Relaxed structures from a DFT study of interstitial H near the interface of SiO2 on Si(001) (model 2)

They can include metastable forms and reference structures, such as a clean host or a free molecule. Learned potentials proposed many of the starting structures, and made any amorphous part.

A periodic cell (H13O168Si334, charge -1), relaxed in HSE06:
515
Lattice="12.1738 12.1738 0 -12.1738 12.1738 0 0.0833 -0.0539 29.9199" pbc="T T T"
H -0.036 8.109 0.067
H -0.076 20.341 0.076
Si -3.122 6.951 0.246
Si -3.136 19.124 0.21
Si 6.99 10.73 0.538
Si 3.998 5.266 0.587
Si -5.179 10.758 0.576
O 7.828 7.924 0.691
O -4.334 7.95 0.686
Si 4.117 17.423 0.699
Si 0.916 12.591 0.831
Si -11.26 12.568 0.853
O -3.577 17.746 0.931
O -3.606 5.603 1.005
Si -2.139 3.013 1.109
O 3.792 6.796 1.058
Si -1.014 7.743 1.097
Si -2.133 15.191 1.102
O 3.914 18.975 1.098
Si -1.04 19.924 1.106
Si -0.005 4.113 1.177
O -10.15 11.419 1.198
O 2.026 11.441 1.176
H -8.672 13.386 1.157
H 3.511 13.4 1.199
Si -7.292 13.93 1.232
Si 4.902 13.923 1.247
Si 0.004 16.273 1.229
Si 10.885 11.631 1.286
Si -1.281 11.653 1.279
O 2.965 9.106 1.914
O 2.984 21.269 1.919
Si 7.291 8.841 1.955
Si -4.865 8.851 1.961
Si -6.05 12.237 2.236
Si 6.14 12.213 2.225
Si -3.459 16.77 2.239
Si 1.097 2.353 2.283
Si -3.45 4.589 2.272
Si 1.116 14.515 2.309
Si -7.489 15.959 2.315
Si 3.502 7.645 2.414
Si 4.741 15.925 2.392
Si 3.547 19.823 2.442
Si -0.151 6.053 2.475
Si -1.187 9.649 2.463
Si -9.671 10.553 2.491
Si 2.493 10.569 2.472
Si -2.262 13.333 2.501
Si 9.904 13.324 2.499
Si -0.141 18.241 2.475
Si -1.198 21.819 2.489
Si -6.585 8.007 3.533
Si 5.559 7.994 3.502
Si -5.479 16.45 3.508
Si -3.143 9.193 3.63
Si 9.011 9.185 3.634
Si -7.832 11.499 3.637
Si 4.342 11.495 3.623
Si -4.257 12.84 3.645
Si 7.917 12.828 3.648
Si 6.731 16.439 3.565
Si 2.935 3.012 3.659
Si 1.764 6.671 3.71
Si 2.947 15.177 3.686
Si 1.784 18.845 3.709
Si 0.615 10.223 3.837
Si -1.919 17.633 3.83
Si 0.62 22.384 3.849
Si -0.539 1.816 3.877
Si -1.907 5.448 3.85
Si -0.539 13.998 3.888
Si -6.052 6.124 4.913
Si 6.112 6.122 4.889
Si 2.378 4.834 5.047
Si -7.239 9.718 5.034
Si 4.924 9.708 5.016
Si -3.69 10.997 5.023
Si 8.48 10.991 5.028
Si 3.669 13.337 4.98
Si -8.513 13.352 4.97
Si 7.299 14.642 5.007
Si -4.89 14.664 4.979
Si -2.544 7.352 5.052
Si 0.036 12.11 5.133
Si 2.382 17.009 5.056
Si -2.549 19.524 5.052
Si 0.038 24.282 5.13
Si -1.21 3.647 5.176
Si 1.205 8.428 5.172
Si -1.214 15.836 5.168
Si 1.214 20.593 5.181
Si 4.278 5.475 6.303
Si -6.7 14.008 6.345
Si 4.282 17.651 6.314
Si -4.323 6.703 6.413
Si -0.684 7.886 6.439
Si -9.077 9.091 6.411
Si 3.091 9.09 6.402
Si -5.473 10.362 6.414
Si 6.69 10.352 6.405
Si -1.848 11.541 6.407
Si 10.328 11.537 6.406
Si -10.289 12.741 6.416
Si 1.885 12.736 6.418
Si 5.476 13.998 6.358
Si -3.082 15.212 6.42
Si 9.104 15.199 6.437
Si -4.335 18.871 6.402
Si -0.684 20.055 6.439
Si 0.612 4.267 6.492
Si 0.609 16.446 6.491
Si 3.673 7.268 7.741
Si -6.086 12.192 7.735
Si 6.087 12.179 7.739
Si -7.3 15.834 7.714
Si 4.875 15.831 7.718
Si 3.675 19.443 7.749
Si 1.246 2.396 7.774
Si -3.678 4.87 7.768
Si -0.037 6.087 7.818
Si -4.9 8.53 7.772
Si 7.27 8.525 7.766
Si -1.244 9.729 7.782
Si -9.697 10.922 7.771
Si 2.476 10.917 7.771
Si -2.447 13.372 7.756
Si 9.733 13.361 7.767
Si 1.245 14.571 7.769
Si -3.683 17.046 7.763
Si -0.038 18.261 7.823
Si -1.241 21.9 7.78
Si -0.593 1.774 9.118
Si 3.065 3.035 9.115
Si 1.829 6.712 9.118
Si -6.714 7.914 9.133
Si 5.457 7.912 9.129
Si -3.07 9.117 9.126
Si 9.102 9.115 9.12
Si 0.617 10.33 9.11
Si -7.887 11.572 9.115
Si 4.285 11.567 9.118
Si -4.259 12.758 9.107
Si 7.915 12.75 9.109
Si -0.597 13.951 9.11
Si 3.063 15.209 9.114
Si -5.493 16.42 9.122
Si 6.683 16.42 9.124
Si 1.829 18.887 9.123
Si 0.617 22.505 9.111
Si -1.859 5.457 9.154
Si -1.862 17.631 9.152
Si -1.231 3.595 10.459
Si 2.441 4.873 10.451
Si -6.076 6.096 10.473
Si 6.097 6.096 10.47
Si -2.449 7.314 10.487
Si 1.225 8.534 10.501
Si -7.307 9.758 10.483
Si 4.867 9.754 10.485
Si -3.651 10.946 10.484
Si 8.524 10.941 10.486
Si 0.018 12.132 10.501
Si -8.507 13.375 10.489
Si 3.667 13.374 10.486
Si -4.888 14.561 10.461
Si 7.287 14.558 10.459
Si -1.231 15.77 10.457
Si 2.441 17.046 10.453
Si -2.45 19.488 10.485
Si 1.225 20.71 10.502
Si 0.019 24.304 10.507
Si 0.601 4.247 11.778
Si 4.274 5.478 11.809
Si -4.264 6.725 11.847
Si -0.628 7.936 11.846
Si -5.481 10.368 11.833
Si 6.694 10.366 11.834
Si -3.056 15.127 11.803
Si 9.117 15.127 11.805
Si 0.6 16.421 11.78
Si 4.274 17.653 11.811
Si -4.264 18.9 11.845
Si -0.629 20.111 11.847
Si -9.13 9.188 11.859
Si 3.044 9.184 11.86
Si -1.81 11.497 11.859
Si 10.363 11.497 11.864
Si -10.315 12.736 11.868
Si 1.859 12.736 11.863
Si -6.689 13.96 11.862
Si 5.485 13.96 11.86
Si 1.249 2.439 13.126
Si -3.67 4.816 13.08
Si -0.049 6.066 13.118
Si 3.692 7.333 13.129
Si 1.252 14.611 13.124
Si -3.669 16.991 13.076
Si -0.048 18.242 13.119
Si 3.69 19.51 13.128
Si -4.823 8.6 13.204
Si 7.353 8.6 13.205
Si -2.459 13.301 13.196
Si 9.713 13.304 13.201
Si -7.268 15.828 13.165
Si 4.908 15.828 13.164
Si -1.189 9.72 13.312
Si -9.741 10.943 13.341
Si 2.434 10.943 13.337
Si -6.14 12.122 13.258
Si 6.036 12.124 13.257
Si -1.189 21.893 13.316
Si -0.571 1.79 14.435
Si -1.897 5.413 14.449
Si 1.806 6.733 14.361
Si -0.568 13.955 14.429
Si -1.898 17.587 14.447
Si 1.806 18.914 14.364
Si 3.082 3.036 14.482
Si -6.654 7.96 14.496
Si 5.523 7.959 14.495
Si 3.086 15.21 14.481
Si -5.424 16.429 14.513
Si 6.748 16.431 14.518
Si -4.296 12.679 14.582
Si 7.876 12.687 14.589
Si -3.038 9.161 14.684
Si 9.136 9.163 14.688
Si -7.907 11.498 14.745
Si 4.27 11.498 14.741
Si 0.608 10.342 14.754
Si 0.606 22.518 14.759
Si 2.545 4.978 15.672
Si 2.552 17.157 15.668
Si -1.194 3.591 15.766
Si -5.812 6.202 15.79
Si -2.767 7.107 15.84
Si -4.763 14.601 15.834
Si 7.41 14.609 15.846
Si -1.19 15.758 15.752
Si -5.809 18.372 15.785
Si -2.767 19.279 15.841
Si -8.511 13.461 15.948
Si 3.669 13.46 15.945
Si -0.014 0.146 16.003
Si 1.172 8.342 15.952
Si -0.015 12.313 16.003
Si 1.167 20.518 15.963
Si -7.31 9.564 16.105
Si 4.869 9.565 16.104
Si -3.685 10.973 16.142
Si 8.491 10.979 16.145
O -4.299 6.653 16.404
O -4.298 18.823 16.405
Si 0.614 4.484 16.94
Si 0.62 16.652 16.922
Si 4.237 6.03 16.988
Si 4.235 18.21 17
Si -0.682 7.289 17.093
Si -0.686 19.452 17.1
Si -2.062 12.422 17.232
Si 10.112 12.441 17.225
Si -6.604 14.155 17.173
Si 5.568 14.162 17.182
Si -2.805 14.755 17.156
Si 9.364 14.767 17.177
Si 3.224 8.211 17.269
Si -10.382 13.105 17.339
Si 1.799 13.098 17.331
Si 3.219 20.392 17.283
Si -5.426 9.96 17.535
Si 6.751 9.966 17.54
O -0.06 5.853 17.567
O -0.057 18.015 17.557
O -6.832 15.517 18.029
O 5.331 15.52 18.042
H -10.005 11.978 18.228
H 2.174 11.975 18.224
O -6.175 13.017 18.237
O 6.002 13.026 18.247
Si 1.473 3.022 18.518
O -0.828 8.1 18.48
Si 1.479 15.191 18.495
O -0.836 20.234 18.505
O -3.008 3.349 18.642
O -3.008 15.538 18.606
Si 4.297 4.406 18.658
Si 4.292 16.587 18.672
O 3.029 8.489 18.879
O 3.019 20.682 18.893
O 2.925 3.608 18.984
Si -6.148 11.612 19.017
Si 6.03 11.618 19.023
O 2.915 15.792 18.997
O 9.954 10.161 19.149
O -2.223 10.144 19.23
Si -4.864 8.396 19.336
O -3.318 7.837 19.386
Si 7.296 8.403 19.351
Si -1.662 11.646 19.4
Si 10.517 11.657 19.383
O -3.325 20.039 19.421
O -5.9 7.138 19.492
O 6.284 7.128 19.503
Si -1.906 20.814 19.538
Si -1.9 8.608 19.55
O 4.556 11.373 19.649
O -7.619 11.38 19.659
O 0.548 2.985 19.843
O -0.091 11.717 19.832
O 0.521 15.143 19.797
O -0.089 23.878 19.832
O 4.903 4.935 20.055
O 4.9 17.121 20.07
O -5.079 11.702 20.232
O 7.092 11.72 20.243
Si -3.234 15.378 20.205
Si 8.956 15.391 20.249
Si 2.967 8.3 20.489
O -4.247 14.153 20.455
O 7.95 14.164 20.53
Si 2.967 20.496 20.505
Si 5.412 6.346 20.644
H -5.058 9.218 20.551
H 7.075 9.229 20.559
O 9.674 12.237 20.637
O -2.503 12.253 20.642
Si 5.412 18.538 20.646
O -9.836 12.182 20.811
O 2.34 12.18 20.801
O 1.473 7.877 20.923
O -1.825 15.052 20.914
O -3.883 16.668 20.939
O -1.8 2.922 20.954
O -3.886 4.509 20.964
O 4.106 7.25 20.989
O -1.178 8.525 20.975
Si -8.503 11.273 21.002
Si 3.663 11.253 20.987
Si 8.155 12.643 21.025
Si -4.031 12.65 21.003
O 4.102 19.436 20.994
O 1.471 20.078 20.951
O -1.169 20.822 20.961
Si -0.223 2.778 21.241
O -8.897 9.729 21.218
O 3.259 9.714 21.192
Si -11.415 12.103 21.168
Si 0.763 12.108 21.166
Si -0.247 14.94 21.193
Si 0.078 7.854 21.748
Si 0.047 20.076 21.724
O 0.19 1.309 21.764
O 0.206 13.5 21.756
O -0.439 18.543 21.812
O -5.819 5.996 21.917
O -0.329 6.314 21.919
O -5.828 18.12 21.913
Si -4.777 4.8 22.301
O 0.61 10.977 22.272
O -7.637 11.742 22.271
O 4.528 11.691 22.264
O 0.12 16.029 22.306
Si -4.788 16.919 22.274
O 0.617 23.141 22.277
O 0.179 3.816 22.387
H -4.225 12.535 22.447
H 7.973 12.495 22.469
O -5.519 15.522 22.683
O 6.635 15.609 22.747
Si -0.156 17.464 22.967
Si -0.057 5.247 23.09
O 0.173 8.628 23.168
O 0.126 20.8 23.177
O -3.856 5.23 23.565
Si 0.067 10.196 23.562
O -3.887 17.338 23.557
Si 0.05 22.374 23.562
O 5.007 13.754 23.704
O 1.164 17.965 23.727
O -1.449 10.693 23.824
O 10.713 10.721 23.821
Si -7.549 12.194 23.817
Si 4.605 12.199 23.79
O -7.138 13.752 23.814
O 1.246 5.718 23.885
O -1.347 17.489 24.038
O -1.301 5.273 24.101
Si -5.913 14.761 24.064
Si 6.137 14.828 24.076
O -8.996 11.948 24.497
O 3.162 12 24.485
Si -2.716 4.787 24.642
O -6.441 11.366 24.63
O 5.731 11.412 24.621
Si -2.729 16.945 24.628
O 3.465 4.766 24.713
O -4.696 13.911 24.718
O -2.618 3.172 24.755
O 1.008 10.516 24.834
O 8.208 10.627 24.827
O -3.935 10.677 24.824
O 7.341 14.04 24.83
O -2.555 15.34 24.767
O 0.999 22.666 24.841
O 5.601 6.36 24.865
O 6.327 8.877 24.937
O -5.791 8.87 24.996
O 3.252 17.428 25.018
O 5.632 18.53 24.976
Si -2.394 11.069 25.086
Si 9.728 11.087 25.054
O -6.318 15.915 25.104
O 5.484 15.923 25.054
Si 1.957 5.137 25.215
O 9.663 12.705 25.223
Si 1.669 17.592 25.199
O -2.389 12.692 25.279
Si 4.889 5 25.377
Si -5.411 10.392 25.381
Si 6.711 10.383 25.365
Si -3.251 14.05 25.445
O 1.189 3.718 25.535
Si -9.77 10.957 25.505
Si 2.393 11.014 25.511
Si 8.84 14.083 25.451
Si 4.757 17.275 25.499
O 0.998 16.17 25.62
Si 6.017 7.582 25.837
Si -6.107 7.596 25.916
O -8.841 9.681 25.858
O 3.369 9.781 25.858
O -2.999 5.443 26.094
H 0.081 7.223 26.145
O -2.994 17.618 26.079
O 1.282 18.799 26.209
O -1.84 10.157 26.279
O -1.848 22.367 26.257
O 2.03 6.13 26.445
O 2.933 14.647 26.536
O -4.833 19.381 26.691
O 0.445 1.438 26.841
Si 1.392 2.781 26.831
O -4.806 7.217 26.786
O 0.456 13.784 26.85
Si 1.407 15.106 26.777
O -7.318 7.901 26.941
O 4.831 7.889 26.87
O -10.041 11.635 26.938
O 2.067 11.746 26.909
O -9.275 14.383 26.912
O 4.779 5.117 26.985
O -5.499 10.544 27.007
O 6.616 10.533 26.992
O -3.424 14.389 27.015
O 8.762 14.366 27.036
O 4.742 17.306 27.115
Si 3.665 8.941 27.229
H 3.64 14.783 27.171
Si -3.904 5.992 27.314
Si 0.997 7.309 27.306
Si -8.44 8.998 27.279
H -8.533 14.844 27.311
Si -3.925 18.188 27.276
O -0.176 20.649 27.517
Si 1.092 19.607 27.598
Si -1.063 22.02 27.612
O 2.327 8.257 27.729
Si -1.053 9.917 27.68
Si -11.264 12.325 27.724
Si 0.85 12.441 27.703
O -0.101 8.674 27.813
O 7.297 16.943 27.782
O -4.877 16.983 27.807
O -0.316 11.368 27.912
O 2.42 20.485 27.921
O -0.168 23.32 27.949
O 0.985 3.65 28.115
O -6.793 15.101 28.095
O 5.401 15.056 28.097
Si -6.434 16.69 28.111
O 1.21 15.899 28.154
Si 5.762 16.645 28.161
O 4.37 9.958 28.32
O -7.756 10.056 28.31
O 5.396 12.416 28.305
O -6.655 12.472 28.287
Si 5.747 10.814 28.361
Si -6.344 10.871 28.374
O 9.291 12.305 28.526
Si 8.845 13.86 28.549
O -3.06 18.781 28.521
O 0.737 6.269 28.614
O -3.049 6.543 28.573
O -2.983 12.37 28.564
Si -3.345 13.938 28.55
O -2.266 9.849 28.803
O 0.932 18.466 28.753
O -2.203 21.93 28.784
Si 5.809 13.796 29.048
Si -6.344 13.865 29.051
Si 1.197 4.831 29.18
O -10.904 12.869 29.207
O 1.275 12.944 29.194
O 7.406 13.903 29.273
O -4.761 14.087 29.306
Si 1.313 16.977 29.322
O -2.378 2.639 29.436
O -2.33 14.854 29.413
O -6.793 17.345 29.535
Si -2.838 11.137 29.63
Si 9.368 11.069 29.605
O 5.471 17.268 29.614
O 2.769 4.764 29.679
O 2.86 16.922 29.836
